Relaxed structures from a DFT study of ClF3 adsorbed on Si(100)-(2×1), with one OH and one H on each dimer, and every OH on the same side of the row

They can include metastable forms and reference structures, such as a clean host or a free molecule. Learned potentials proposed many of the starting structures, and made any amorphous part.

A slab (ClF3H24O4Si56), relaxed in r2SCAN+rVV10 with the first 32 atoms held:
88
Lattice="10.8715 0 0 0 10.8715 0 0 0 32" pbc="T T F"
H 0.806 0.806 5.006
H 6.239 0.804 5
H 1.912 1.912 5.006
H 7.35 1.914 5
H 3.524 3.524 5.006
H 8.957 3.522 5
H 4.63 4.63 5.006
H 10.068 4.632 5
H 0.804 6.239 5
H 6.242 6.242 5.006
H 7.348 7.348 5.006
H 1.914 7.35 5
H 3.522 8.957 5
H 8.959 8.959 5.006
H 4.632 10.068 5
H 10.066 10.066 5.006
Si 0 0 5.928
Si 5.436 0 5.928
Si 2.718 2.718 5.928
Si 8.154 2.718 5.928
Si 0 5.436 5.928
Si 5.436 5.436 5.928
Si 2.718 8.154 5.928
Si 8.154 8.154 5.928
Si 4.077 1.359 7.287
Si 9.513 1.359 7.287
Si 1.359 4.077 7.287
Si 6.795 4.077 7.287
Si 4.077 6.795 7.287
Si 9.513 6.795 7.287
Si 1.359 9.513 7.287
Si 6.795 9.513 7.287
Si 8.13 0.021 8.645
Si 5.454 2.687 8.642
Si 10.852 2.742 8.646
Si 8.187 5.416 8.642
Si 2.694 5.457 8.642
Si 0.013 8.129 8.645
Si 5.414 8.18 8.643
Si 2.741 10.861 8.646
Si 1.365 1.372 9.934
Si 4.063 4.059 9.915
Si 6.811 6.807 9.912
Si 9.501 9.506 9.929
Si 6.791 1.353 10.082
Si 9.522 4.082 10.084
Si 1.349 6.787 10.076
Si 4.083 9.526 10.076
Si 5.478 5.393 11.183
Si 0.022 10.847 11.224
Si 2.708 2.732 11.284
Si 8.142 8.159 11.276
Si 2.711 8.161 11.443
Si 5.439 -0.001 11.501
Si 8.163 2.711 11.462
Si 0.008 5.431 11.503
Si 4.173 6.709 12.594
Si 9.592 1.268 12.677
Si 4.005 1.429 12.747
Si 6.74 4.134 12.715
Si 9.447 6.868 12.74
Si 1.302 9.573 12.729
Si 1.412 4.01 12.812
Si 6.851 9.447 12.794
Si 4.953 3.221 13.944
Si 3.284 4.967 13.894
Si 7.653 5.927 13.936
Si 5.896 7.588 13.918
Si 10.376 8.661 13.948
Si 2.219 0.491 13.955
Si 0.468 2.159 13.972
Si 8.676 10.39 13.964
H 5.329 2.889 15.349
H 7.99 5.558 15.345
H 10.752 8.292 15.346
H 2.579 0.104 15.35
O 3.029 5.671 15.427
O 5.161 7.766 15.417
O 8.252 0.001 15.493
O 10.729 2.405 15.494
H 3.652 6.399 15.624
H 8.823 0.676 15.879
H 0.544 2.67 16.126
H 5.676 8.123 16.147
F 2.36 3.028 16.37
Cl 3.141 4.397 17.297
F 3.894 5.7 18.139
F 3.206 3.441 18.652

A slab (ClF3H24O4Si56), relaxed in r2SCAN+rVV10 with the first 32 atoms held:
88
Lattice="10.8715 0 0 0 10.8715 0 0 0 32" pbc="T T F"
H 0.806 0.806 5.006
H 6.239 0.804 5
H 1.912 1.912 5.006
H 7.35 1.914 5
H 3.524 3.524 5.006
H 8.957 3.522 5
H 4.63 4.63 5.006
H 10.068 4.632 5
H 0.804 6.239 5
H 6.242 6.242 5.006
H 7.348 7.348 5.006
H 1.914 7.35 5
H 3.522 8.957 5
H 8.959 8.959 5.006
H 4.632 10.068 5
H 10.066 10.066 5.006
Si 0 0 5.928
Si 5.436 0 5.928
Si 2.718 2.718 5.928
Si 8.154 2.718 5.928
Si 0 5.436 5.928
Si 5.436 5.436 5.928
Si 2.718 8.154 5.928
Si 8.154 8.154 5.928
Si 4.077 1.359 7.287
Si 9.513 1.359 7.287
Si 1.359 4.077 7.287
Si 6.795 4.077 7.287
Si 4.077 6.795 7.287
Si 9.513 6.795 7.287
Si 1.359 9.513 7.287
Si 6.795 9.513 7.287
Si 8.132 0.026 8.643
Si 5.459 2.708 8.646
Si 10.848 2.739 8.645
Si 8.172 5.405 8.642
Si 2.698 5.46 8.646
Si 0.033 8.134 8.642
Si 5.411 8.175 8.643
Si 2.73 10.847 8.645
Si 1.347 1.353 9.929
Si 4.082 4.09 9.933
Si 6.78 6.777 9.915
Si 9.529 9.525 9.912
Si 6.801 1.373 10.076
Si 9.508 4.071 10.082
Si 1.368 6.8 10.084
Si 4.066 9.505 10.076
Si 2.739 2.694 11.224
Si 8.195 8.111 11.183
Si 10.859 0.006 11.275
Si 5.426 5.45 11.284
Si 5.428 0.008 11.443
Si 8.156 2.718 11.501
Si 0.009 5.429 11.462
Si 2.725 8.15 11.503
Si 6.89 9.427 12.594
Si 4.019 1.42 12.729
Si 1.438 3.986 12.676
Si 6.723 4.148 12.748
Si 9.457 6.852 12.715
Si 1.293 9.586 12.74
Si 9.568 1.293 12.793
Si 4.129 6.728 12.811
Si 2.222 0.508 13.948
Si 7.669 5.941 13.946
Si 6 7.686 13.894
Si 10.37 8.646 13.937
Si 8.613 10.306 13.917
Si 0.521 2.237 13.964
Si 4.936 3.209 13.955
Si 3.184 4.877 13.971
H 2.598 0.14 15.347
H 10.707 8.277 15.345
H 5.295 2.821 15.35
H 8.045 5.61 15.352
O 5.741 8.393 15.425
O 7.878 10.486 15.417
O 0.097 2.719 15.492
O 2.571 5.122 15.493
H 6.366 9.119 15.625
H 0.667 3.395 15.877
H 3.258 5.386 16.125
H 8.39 10.854 16.143
F 5.071 5.749 16.373
Cl 5.812 7.134 17.307
F 6.528 8.453 18.157
F 5.849 6.194 18.673

A slab (ClF3H24O4Si56), relaxed in r2SCAN+rVV10 with the first 32 atoms held:
88
Lattice="10.8715 0 0 0 10.8715 0 0 0 32" pbc="T T F"
H 0.806 0.806 5.006
H 6.239 0.804 5
H 1.912 1.912 5.006
H 7.35 1.914 5
H 3.524 3.524 5.006
H 8.957 3.522 5
H 4.63 4.63 5.006
H 10.068 4.632 5
H 0.804 6.239 5
H 6.242 6.242 5.006
H 7.348 7.348 5.006
H 1.914 7.35 5
H 3.522 8.957 5
H 8.959 8.959 5.006
H 4.632 10.068 5
H 10.066 10.066 5.006
Si 0 0 5.928
Si 5.436 0 5.928
Si 2.718 2.718 5.928
Si 8.154 2.718 5.928
Si 0 5.436 5.928
Si 5.436 5.436 5.928
Si 2.718 8.154 5.928
Si 8.154 8.154 5.928
Si 4.077 1.359 7.287
Si 9.513 1.359 7.287
Si 1.359 4.077 7.287
Si 6.795 4.077 7.287
Si 4.077 6.795 7.287
Si 9.513 6.795 7.287
Si 1.359 9.513 7.287
Si 6.795 9.513 7.287
Si 8.131 0.02 8.646
Si 5.456 2.687 8.64
Si 10.85 2.743 8.645
Si 8.185 5.416 8.642
Si 2.693 5.458 8.643
Si 0.013 8.13 8.646
Si 5.414 8.178 8.643
Si 2.739 10.86 8.644
Si 1.362 1.371 9.93
Si 4.068 4.062 9.913
Si 6.81 6.805 9.914
Si 9.501 9.505 9.931
Si 6.792 1.354 10.082
Si 9.522 4.084 10.085
Si 1.347 6.788 10.079
Si 4.079 9.523 10.073
Si 5.472 5.399 11.191
Si 0.017 10.853 11.226
Si 2.712 2.731 11.272
Si 8.148 8.15 11.276
Si 2.709 8.161 11.448
Si 8.164 2.712 11.463
Si 0.005 5.434 11.508
Si 5.436 10.867 11.491
Si 4.166 6.71 12.612
Si 9.597 1.279 12.686
Si 4.001 1.423 12.736
Si 6.741 4.138 12.716
Si 1.295 9.575 12.729
Si 1.42 4.01 12.794
Si 9.446 6.863 12.757
Si 6.847 9.442 12.777
Si 4.955 3.21 13.933
Si 3.287 4.956 13.899
Si 7.648 5.929 13.948
Si 5.896 7.595 13.922
Si 10.361 8.677 13.944
Si 8.658 10.396 13.95
Si 2.214 0.489 13.955
Si 0.486 2.179 13.975
H 2.588 0.107 15.35
H 5.311 2.88 15.345
H 7.971 5.559 15.358
O 5.187 7.799 15.428
H 10.722 8.359 15.356
O 10.858 2.495 15.521
F 0.051 5.221 15.455
O 3.056 5.538 15.483
O 8.197 10.843 15.481
H 10.779 3.444 15.715
H 3.651 6.273 15.716
H 8.775 0.603 15.922
H 5.695 8.244 16.113
Cl 1.136 6.147 16.595
F 10.667 6.599 17.448
F 2.135 7.042 17.664

A slab (ClF3H24O4Si56), relaxed in r2SCAN+rVV10 with the first 32 atoms held:
88
Lattice="10.8715 0 0 0 10.8715 0 0 0 32" pbc="T T F"
H 0.806 0.806 5.006
H 6.239 0.804 5
H 1.912 1.912 5.006
H 7.35 1.914 5
H 3.524 3.524 5.006
H 8.957 3.522 5
H 4.63 4.63 5.006
H 10.068 4.632 5
H 0.804 6.239 5
H 6.242 6.242 5.006
H 7.348 7.348 5.006
H 1.914 7.35 5
H 3.522 8.957 5
H 8.959 8.959 5.006
H 4.632 10.068 5
H 10.066 10.066 5.006
Si 0 0 5.928
Si 5.436 0 5.928
Si 2.718 2.718 5.928
Si 8.154 2.718 5.928
Si 0 5.436 5.928
Si 5.436 5.436 5.928
Si 2.718 8.154 5.928
Si 8.154 8.154 5.928
Si 4.077 1.359 7.287
Si 9.513 1.359 7.287
Si 1.359 4.077 7.287
Si 6.795 4.077 7.287
Si 4.077 6.795 7.287
Si 9.513 6.795 7.287
Si 1.359 9.513 7.287
Si 6.795 9.513 7.287
Si 8.132 0.023 8.642
Si 5.455 2.703 8.646
Si 10.85 2.741 8.642
Si 8.173 5.413 8.643
Si 2.696 5.46 8.646
Si 0.028 8.132 8.643
Si 5.412 8.175 8.643
Si 2.737 10.847 8.645
Si 1.352 1.355 9.922
Si 4.079 4.087 9.933
Si 6.787 6.789 9.921
Si 9.519 9.515 9.915
Si 6.794 1.363 10.074
Si 9.515 4.079 10.076
Si 1.369 6.801 10.084
Si 4.067 9.501 10.08
Si 2.727 2.704 11.235
Si 8.174 8.134 11.218
Si 0.007 10.86 11.249
Si 5.432 5.446 11.268
Si 8.161 2.716 11.472
Si 0.006 5.441 11.471
Si 2.723 8.147 11.507
Si 5.434 10.864 11.457
Si 9.576 1.282 12.727
Si 4.004 1.402 12.72
Si 1.421 3.994 12.709
Si 6.747 4.151 12.722
Si 9.452 6.864 12.726
Si 6.869 9.426 12.671
Si 1.288 9.579 12.748
Si 4.154 6.735 12.79
Si 0.493 2.21 13.945
Si 4.966 3.184 13.91
Si 3.245 4.865 13.916
Si 7.666 5.94 13.944
Si 10.355 8.665 13.945
Si 8.624 10.352 13.924
Si 2.211 0.503 13.953
Si 5.976 7.674 13.969
F 2.569 8.062 14.971
H 5.286 2.854 15.336
H 8.043 5.567 15.341
H 2.583 0.161 15.357
H 10.675 8.305 15.358
O 8.022 10.689 15.444
O 10.83 2.609 15.471
O 2.779 5.102 15.546
O 5.608 8.165 15.511
H 6.152 8.883 15.854
H 8.574 0.36 16.015
H 0.491 3.246 15.957
H 3.388 4.724 16.191
Cl 2.816 7.277 16.546
F 2.903 8.755 17.251
F 3.066 6.521 18.092

A slab (ClF3H24O4Si56), relaxed in r2SCAN+rVV10 with the first 32 atoms held:
88
Lattice="10.8715 0 0 0 10.8715 0 0 0 32" pbc="T T F"
H 0.806 0.806 5.006
H 6.239 0.804 5
H 1.912 1.912 5.006
H 7.35 1.914 5
H 3.524 3.524 5.006
H 8.957 3.522 5
H 4.63 4.63 5.006
H 10.068 4.632 5
H 0.804 6.239 5
H 6.242 6.242 5.006
H 7.348 7.348 5.006
H 1.914 7.35 5
H 3.522 8.957 5
H 8.959 8.959 5.006
H 4.632 10.068 5
H 10.066 10.066 5.006
Si 0 0 5.928
Si 5.436 0 5.928
Si 2.718 2.718 5.928
Si 8.154 2.718 5.928
Si 0 5.436 5.928
Si 5.436 5.436 5.928
Si 2.718 8.154 5.928
Si 8.154 8.154 5.928
Si 4.077 1.359 7.287
Si 9.513 1.359 7.287
Si 1.359 4.077 7.287
Si 6.795 4.077 7.287
Si 4.077 6.795 7.287
Si 9.513 6.795 7.287
Si 1.359 9.513 7.287
Si 6.795 9.513 7.287
Si 8.158 0.011 8.649
Si 5.455 2.708 8.619
Si 10.845 2.74 8.649
Si 2.697 5.449 8.643
Si 8.181 5.395 8.636
Si 5.408 8.181 8.64
Si 2.718 10.855 8.644
Si 0.021 8.154 8.67
Si 1.345 1.368 9.946
Si 4.105 4.09 9.92
Si 6.81 6.792 9.887
Si 6.78 1.356 10.015
Si 9.57 9.581 10.002
Si 9.487 4.039 10.095
Si 1.347 6.762 10.079
Si 4.048 9.516 10.064
Si 2.782 2.67 11.212
Si 5.439 5.481 11.244
Si 8.21 8.111 11.187
Si 5.445 0.011 11.41
Si 0.028 0.115 11.421
Si 8.068 2.692 11.462
Si 10.843 5.394 11.494
Si 2.679 8.154 11.456
Si 1.628 4.111 12.611
Si 6.84 9.375 12.565
Si 4.06 1.409 12.738
Si 6.702 4.168 12.714
Si 4.184 6.831 12.722
Si 9.443 6.84 12.741
Si 9.355 1.268 12.843
Si 1.291 9.558 12.784
Si 4.916 3.268 13.929
Si 3.305 5.061 13.906
Si 7.617 5.961 13.927
Si 5.977 7.705 13.924
Si 8.51 10.204 13.924
Si 10.34 8.627 13.972
Si 2.913 10.688 14.051
Cl 1.252 2.726 14.196
H 3.943 9.676 14.409
Si 9.445 2.396 14.889
F 9.725 3.962 15.017
O 7.865 2.252 15.352
H 5.231 2.943 15.353
O 2.768 5.503 15.403
H 7.898 5.648 15.356
H 10.67 8.26 15.378
F 2.361 0.363 15.455
O 5.69 8.203 15.471
O 7.905 10.381 15.463
H 7.686 0.42 15.719
H 7.424 3.011 15.744
H 6.288 8.903 15.771
H 2.253 4.849 15.886
F 10.252 1.644 16.03

A slab (ClF3H24O4Si56), relaxed in r2SCAN+rVV10 with the first 32 atoms held:
88
Lattice="10.8715 0 0 0 10.8715 0 0 0 32" pbc="T T F"
H 0.806 0.806 5.006
H 6.239 0.804 5
H 1.912 1.912 5.006
H 7.35 1.914 5
H 3.524 3.524 5.006
H 8.957 3.522 5
H 4.63 4.63 5.006
H 10.068 4.632 5
H 0.804 6.239 5
H 6.242 6.242 5.006
H 7.348 7.348 5.006
H 1.914 7.35 5
H 3.522 8.957 5
H 8.959 8.959 5.006
H 4.632 10.068 5
H 10.066 10.066 5.006
Si 0 0 5.928
Si 5.436 0 5.928
Si 2.718 2.718 5.928
Si 8.154 2.718 5.928
Si 0 5.436 5.928
Si 5.436 5.436 5.928
Si 2.718 8.154 5.928
Si 8.154 8.154 5.928
Si 4.077 1.359 7.287
Si 9.513 1.359 7.287
Si 1.359 4.077 7.287
Si 6.795 4.077 7.287
Si 4.077 6.795 7.287
Si 9.513 6.795 7.287
Si 1.359 9.513 7.287
Si 6.795 9.513 7.287
Si 5.446 2.71 8.615
Si 10.847 2.745 8.642
Si 2.699 5.46 8.643
Si 5.417 8.173 8.644
Si 2.753 10.843 8.64
Si 8.148 10.867 8.641
Si 8.175 5.431 8.652
Si 10.87 8.135 8.674
Si 1.357 1.345 9.898
Si 4.062 4.059 9.921
Si 6.789 6.809 9.947
Si 6.818 1.391 9.991
Si 9.442 9.462 10.007
Si 9.524 4.104 10.078
Si 1.383 6.802 10.085
Si 4.101 9.512 10.082
Si 2.684 2.715 11.242
Si 5.468 5.388 11.222
Si 0.034 10.818 11.205
Si 5.465 0.086 11.385
Si 8.166 2.699 11.417
Si 8.018 8.146 11.424
Si 0.006 5.473 11.486
Si 2.764 8.141 11.502
Si 9.648 1.296 12.619
Si 4.001 1.416 12.673
Si 1.385 3.992 12.745
Si 6.742 4.078 12.704
Si 4.109 6.569 12.695
Si 1.305 9.555 12.727
Si 9.445 6.87 12.79
Si 6.876 9.748 12.826
F 5.181 7.175 13.752
Si 2.24 0.483 13.913
Si 0.504 2.162 13.92
Si 4.928 3.166 13.908
Si 3.183 4.836 13.965
Si 10.387 8.683 13.984
F 5.814 9.452 14.004
Si 8.78 10.497 13.989
Si 8.205 5.324 14.059
H 9.201 4.314 14.54
H 2.622 0.135 15.313
H 5.305 2.757 15.302
H 10.783 8.331 15.379
O 8.425 0.2 15.499
O 10.766 2.397 15.457
O 2.769 5.264 15.513
H 9.017 0.896 15.81
H 3.493 5.678 16.002
H 0.391 2.968 16.052
Si 7.21 6.018 16.065
O 5.663 5.511 16.295
H 5.576 4.561 16.442
Cl 7.23 8.026 16.362
F 8.083 5.356 17.223
